Relaxed crystal structures

BaBi4O6Cl2 (I4/mmm), relaxed in r2SCAN+rVV10:
{"group": "I4/mmm", "cell": {"a": 3.935, "c": 31.37}, "sites": [["Ba", "2a", 0, 0, 0], ["Bi", "4e", 0, 0, 0.2892], ["Bi", "4e", 0, 0, 0.4113], ["O", "4d", 0, 0.5, 0.25], ["O", "8g", 0, 0.5, 0.0588], ["Cl", "4e", 0, 0, 0.1674]]}

Ba2BiAs2 (Immm), relaxed in r2SCAN+rVV10:
{"group": "Immm", "cell": {"a": 9.686, "b": 6.888, "c": 4.711}, "sites": [["Ba", "4f", 0.214, 0.5, 0], ["Bi", "2a", 0, 0, 0], ["As", "4h", 0, 0.3084, 0.5]]}

KBaBiSb2 (Imm2), relaxed in r2SCAN+rVV10:
{"group": "Imm2", "cell": {"a": 4.84, "b": 7.156, "c": 10.366}, "sites": [["Ba", "2b", 0, 0.5, 0.215], ["K", "2b", 0, 0.5, 0.7832], ["Bi", "2a", 0, 0, -0.0012], ["Sb", "4d", 0, 0.2053, 0.501]]}

Ba2BiSbI2 (P-4m2), relaxed in r2SCAN+rVV10:
{"group": "P-4m2", "cell": {"a": 4.624, "c": 10.612}, "sites": [["Bi", "1a", 0, 0, 0], ["Sb", "1b", 0.5, 0.5, 0], ["Ba", "2g", 0, 0.5, 0.2642], ["I", "2g", 0, 0.5, 0.6184]]}

Ba2BiSbI2 (P-4m2), relaxed in PBE+D3:
{"group": "P-4m2", "cell": {"a": 4.605, "c": 10.51}, "sites": [["Bi", "1a", 0, 0, 0], ["Sb", "1b", 0.5, 0.5, 0], ["Ba", "2g", 0, 0.5, 0.2653], ["I", "2g", 0, 0.5, 0.6192]]}

Ba2BiSbF2 (P-4m2), relaxed in r2SCAN+rVV10:
{"group": "P-4m2", "cell": {"a": 4.543, "c": 8.504}, "sites": [["Bi", "1a", 0, 0, 0], ["Sb", "1b", 0.5, 0.5, 0], ["Ba", "2g", 0, 0.5, 0.3331], ["F", "1c", 0.5, 0.5, 0.5], ["F", "1d", 0, 0, 0.5]]}

Ba2BiSbBr2 (P-4m2), relaxed in r2SCAN+rVV10:
{"group": "P-4m2", "cell": {"a": 4.523, "c": 10.046}, "sites": [["Bi", "1a", 0, 0, 0], ["Sb", "1b", 0.5, 0.5, 0], ["Ba", "2g", 0, 0.5, 0.281], ["Br", "2g", 0, 0.5, 0.6184]]}

Ba2Cd2BiSb3 (P-4m2), relaxed in r2SCAN+rVV10:
{"group": "P-4m2", "cell": {"a": 4.592, "c": 12.248}, "sites": [["Bi", "1a", 0, 0, 0], ["Sb", "1b", 0.5, 0.5, 0], ["Ba", "2g", 0, 0.5, 0.2289], ["Sb", "2g", 0, 0.5, 0.6491], ["Cd", "1c", 0.5, 0.5, 0.5], ["Cd", "1d", 0, 0, 0.5]]}

Ba2BiAs2 (Immm), relaxed in PBE+D3:
{"group": "Immm", "cell": {"a": 4.741, "b": 6.76, "c": 9.615}, "sites": [["Ba", "4i", 0, 0, 0.2879], ["Bi", "2b", 0, 0.5, 0.5], ["As", "4g", 0, 0.3056, 0]]}

Ba2BiSb2 (C2/m), relaxed in r2SCAN+rVV10:
{"group": "C2/m", "cell": {"a": 11.053, "b": 7.87, "c": 9.416, "beta": 115.05}, "sites": [["Ba", "4i", 0.213, 0, 0.3644], ["Ba", "4i", 0.2267, 0, 0.8581], ["Bi", "4i", 0.496, 0, 0.2656], ["Sb", "4g", 0, 0.1868, 0], ["Sb", "4h", 0, 0.224, 0.5]]}
